Relaxed surfaces of NdRhSi3 (I4mm)

Miller indices refer to the conventional cell with roughly a = 4.2 Å, c = 9.8 Å. A slab's termination, or an adsorbate's site, needn't be the most stable one. Unless it was free, the lattice is the bulk crystal's, which may come from another functional.

A (100) slab (4 Nd, 4 Rh and 12 Si atoms), relaxed in RPBE:
20
Lattice="4.2756 0 0 0 9.8749 0 0 0 21.9334" pbc="T T F"
Si 2.138 7.263 7.746
Si 2.138 2.329 7.795
Rh 0 3.434 7.812
Si 0 5.876 7.757
Nd 0 9.805 7.94
Si 2.138 0.854 9.896
Si 0 2.357 9.852
Nd 2.138 4.929 9.894
Si 0 7.265 9.909
Rh 2.138 8.337 9.956
Si 2.138 2.327 12.025
Rh 0 3.399 11.977
Si 0 5.791 12.037
Nd 0 9.866 12.04
Si 2.138 7.294 12.082
Nd 2.138 4.867 13.993
Si 0 7.266 14.138
Rh 2.138 8.372 14.122
Si 2.138 0.938 14.176
Si 0 2.326 14.187

A (100) slab with H added as an adsorbate (1 H, 8 Nd, 8 Rh and 24 Si atoms), relaxed in RPBE with the first 20 atoms held:
41
Lattice="8.5511 0 0 0 9.8749 0 0 0 21.9334" pbc="T T F"
Si 2.138 2.329 6.545
Si 6.413 2.329 6.545
Si 0 5.876 6.507
Si 4.276 5.876 6.507
Si 2.138 7.263 6.496
Si 6.413 7.263 6.496
Rh 0 3.434 6.562
Rh 4.276 3.434 6.562
Nd 0 9.805 6.69
Nd 4.276 9.805 6.69
Si 2.138 0.854 8.646
Si 6.413 0.854 8.646
Si 0 2.357 8.602
Si 4.276 2.357 8.602
Nd 2.138 4.929 8.644
Nd 6.413 4.929 8.644
Si 0 7.265 8.659
Si 4.276 7.265 8.659
Rh 2.138 8.337 8.706
Rh 6.413 8.337 8.706
Si 2.138 2.356 10.689
Rh 0.003 3.39 10.745
Rh 4.272 3.39 10.745
Nd 0.005 0.005 10.78
Nd 4.271 0.005 10.78
Si 6.413 2.323 10.778
Si 4.277 5.791 10.801
Si 8.549 5.791 10.801
Si 2.138 7.276 10.828
Si 6.413 7.299 10.832
Nd 2.138 4.86 12.755
Nd 6.413 4.88 12.753
Si 6.413 0.921 12.925
Si 0.003 2.308 12.95
Si 4.272 2.308 12.95
Si 0.006 7.283 12.893
Si 4.27 7.283 12.893
Rh 2.138 8.421 12.863
Rh 6.413 8.366 12.874
Si 2.138 0.965 12.983
H 2.138 9.709 14.211

A (100) slab with H added as an adsorbate (1 H, 8 Nd, 8 Rh and 24 Si atoms), relaxed in RPBE with the first 20 atoms held:
41
Lattice="8.5511 0 0 0 9.8749 0 0 0 21.9334" pbc="T T F"
Si 2.138 2.329 6.545
Si 6.413 2.329 6.545
Si 0 5.876 6.507
Si 4.276 5.876 6.507
Si 2.138 7.263 6.496
Si 6.413 7.263 6.496
Rh 0 3.434 6.562
Rh 4.276 3.434 6.562
Nd 0 9.805 6.69
Nd 4.276 9.805 6.69
Si 2.138 0.854 8.646
Si 6.413 0.854 8.646
Si 0 2.357 8.602
Si 4.276 2.357 8.602
Nd 2.138 4.929 8.644
Nd 6.413 4.929 8.644
Si 0 7.265 8.659
Si 4.276 7.265 8.659
Rh 2.138 8.337 8.706
Rh 6.413 8.337 8.706
Rh 4.276 3.407 10.723
Si 2.147 2.32 10.768
Si 6.404 2.32 10.769
Rh 0 3.384 10.759
Si 0 5.783 10.799
Si 4.276 5.804 10.779
Si 2.132 7.294 10.826
Si 6.419 7.294 10.826
Nd 0 9.846 10.783
Nd 4.276 9.871 10.783
Nd 2.156 4.917 12.732
Nd 6.396 4.917 12.733
Si 2.185 0.934 12.939
Si 6.366 0.933 12.94
Si -0.001 2.27 12.894
Si 4.276 2.331 12.925
Si 0 7.268 12.897
Si 4.275 7.278 12.916
Rh 2.14 8.372 12.864
Rh 6.411 8.371 12.864
H 8.548 3.214 14.143

A (100) slab with H added as an adsorbate (1 H, 8 Nd, 8 Rh and 24 Si atoms), relaxed in RPBE with the first 20 atoms held:
41
Lattice="8.5511 0 0 0 9.8749 0 0 0 21.9334" pbc="T T F"
Si 2.138 2.329 6.545
Si 6.413 2.329 6.545
Si 0 5.876 6.507
Si 4.276 5.876 6.507
Si 2.138 7.263 6.496
Si 6.413 7.263 6.496
Rh 0 3.434 6.562
Rh 4.276 3.434 6.562
Nd 0 9.805 6.69
Nd 4.276 9.805 6.69
Si 2.138 0.854 8.646
Si 6.413 0.854 8.646
Si 0 2.357 8.602
Si 4.276 2.357 8.602
Nd 2.138 4.929 8.644
Nd 6.413 4.929 8.644
Si 0 7.265 8.659
Si 4.276 7.265 8.659
Rh 2.138 8.337 8.706
Rh 6.413 8.337 8.706
Rh 0.005 3.397 10.734
Rh 4.27 3.397 10.734
Nd 0.001 0.005 10.785
Nd 4.275 0.005 10.785
Si 2.138 2.332 10.769
Si 6.413 2.333 10.785
Si 4.277 5.791 10.793
Si 8.55 5.791 10.793
Si 2.138 7.264 10.826
Si 6.414 7.292 10.822
Nd 6.413 4.899 12.749
Nd 2.138 4.868 12.763
Si 6.413 0.927 12.928
Si 0.006 2.324 12.948
Si 4.269 2.325 12.948
Si 0.003 7.302 12.894
Si 4.273 7.302 12.896
Rh 2.138 8.425 12.915
Rh 6.413 8.375 12.856
Si 2.138 0.938 12.955
H 2.139 8.419 14.535

A (100) slab with CH3 added as an adsorbate (1 C, 3 H, 8 Nd, 8 Rh and 24 Si atoms), relaxed in RPBE with the first 20 atoms held:
44
Lattice="8.5511 0 0 0 9.8749 0 0 0 21.9334" pbc="T T F"
Si 2.138 2.329 6.545
Si 6.413 2.329 6.545
Si 0 5.876 6.507
Si 4.276 5.876 6.507
Si 2.138 7.263 6.496
Si 6.413 7.263 6.496
Rh 0 3.434 6.562
Rh 4.276 3.434 6.562
Nd 0 9.805 6.69
Nd 4.276 9.805 6.69
Si 2.138 0.854 8.646
Si 6.413 0.854 8.646
Si 0 2.357 8.602
Si 4.276 2.357 8.602
Nd 2.138 4.929 8.644
Nd 6.413 4.929 8.644
Si 0 7.265 8.659
Si 4.276 7.265 8.659
Rh 2.138 8.337 8.706
Rh 6.413 8.337 8.706
Rh 4.275 3.404 10.718
Si 2.151 2.311 10.757
Si 6.4 2.311 10.754
Rh 0 3.37 10.8
Si 0 5.773 10.794
Si 4.275 5.805 10.766
Si 2.13 7.291 10.816
Si 6.421 7.291 10.817
Nd 0 9.857 10.8
Nd 4.276 9.863 10.77
Nd 2.176 4.922 12.704
Nd 6.375 4.92 12.704
Si 2.189 0.897 12.901
Si 6.359 0.902 12.901
Si 4.269 2.31 12.914
Si 8.55 7.248 12.894
Si 4.276 7.27 12.932
Rh 2.14 8.348 12.86
Rh 6.411 8.35 12.859
Si 8.548 2.236 12.965
C 0.007 2.978 14.786
H 0.918 3.549 15.043
H 7.688 3.611 15.041
H 8.529 2.12 15.477

A (100) slab with CH3 added as an adsorbate (1 C, 3 H, 8 Nd, 8 Rh and 24 Si atoms), relaxed in RPBE with the first 20 atoms held:
44
Lattice="8.5511 0 0 0 9.8749 0 0 0 21.9334" pbc="T T F"
Si 2.138 2.329 6.545
Si 6.413 2.329 6.545
Si 0 5.876 6.507
Si 4.276 5.876 6.507
Si 2.138 7.263 6.496
Si 6.413 7.263 6.496
Rh 0 3.434 6.562
Rh 4.276 3.434 6.562
Nd 0 9.805 6.69
Nd 4.276 9.805 6.69
Si 2.138 0.854 8.646
Si 6.413 0.854 8.646
Si 0 2.357 8.602
Si 4.276 2.357 8.602
Nd 2.138 4.929 8.644
Nd 6.413 4.929 8.644
Si 0 7.265 8.659
Si 4.276 7.265 8.659
Rh 2.138 8.337 8.706
Rh 6.413 8.337 8.706
Rh 0 3.389 10.727
Rh 4.276 3.379 10.722
Nd 4.276 0.022 10.763
Si 2.132 2.317 10.799
Si 6.42 2.317 10.799
Si 0 5.779 10.834
Si 4.275 5.752 10.772
Si 2.204 7.268 10.805
Si 6.345 7.268 10.805
Nd 0 9.852 10.806
Nd 2.162 4.866 12.72
Nd 6.389 4.865 12.72
Si 4.275 7.281 12.827
Rh 2.139 8.366 12.828
Rh 6.414 8.363 12.829
Si 2.142 0.944 12.94
Si 6.407 0.941 12.94
Si 8.549 2.3 12.926
Si 4.275 2.331 12.956
Si 0.001 7.305 13.067
C 0.014 6.251 14.779
H 7.7 5.603 15.017
H 0.918 5.66 15.028
H 8.539 7.054 15.532
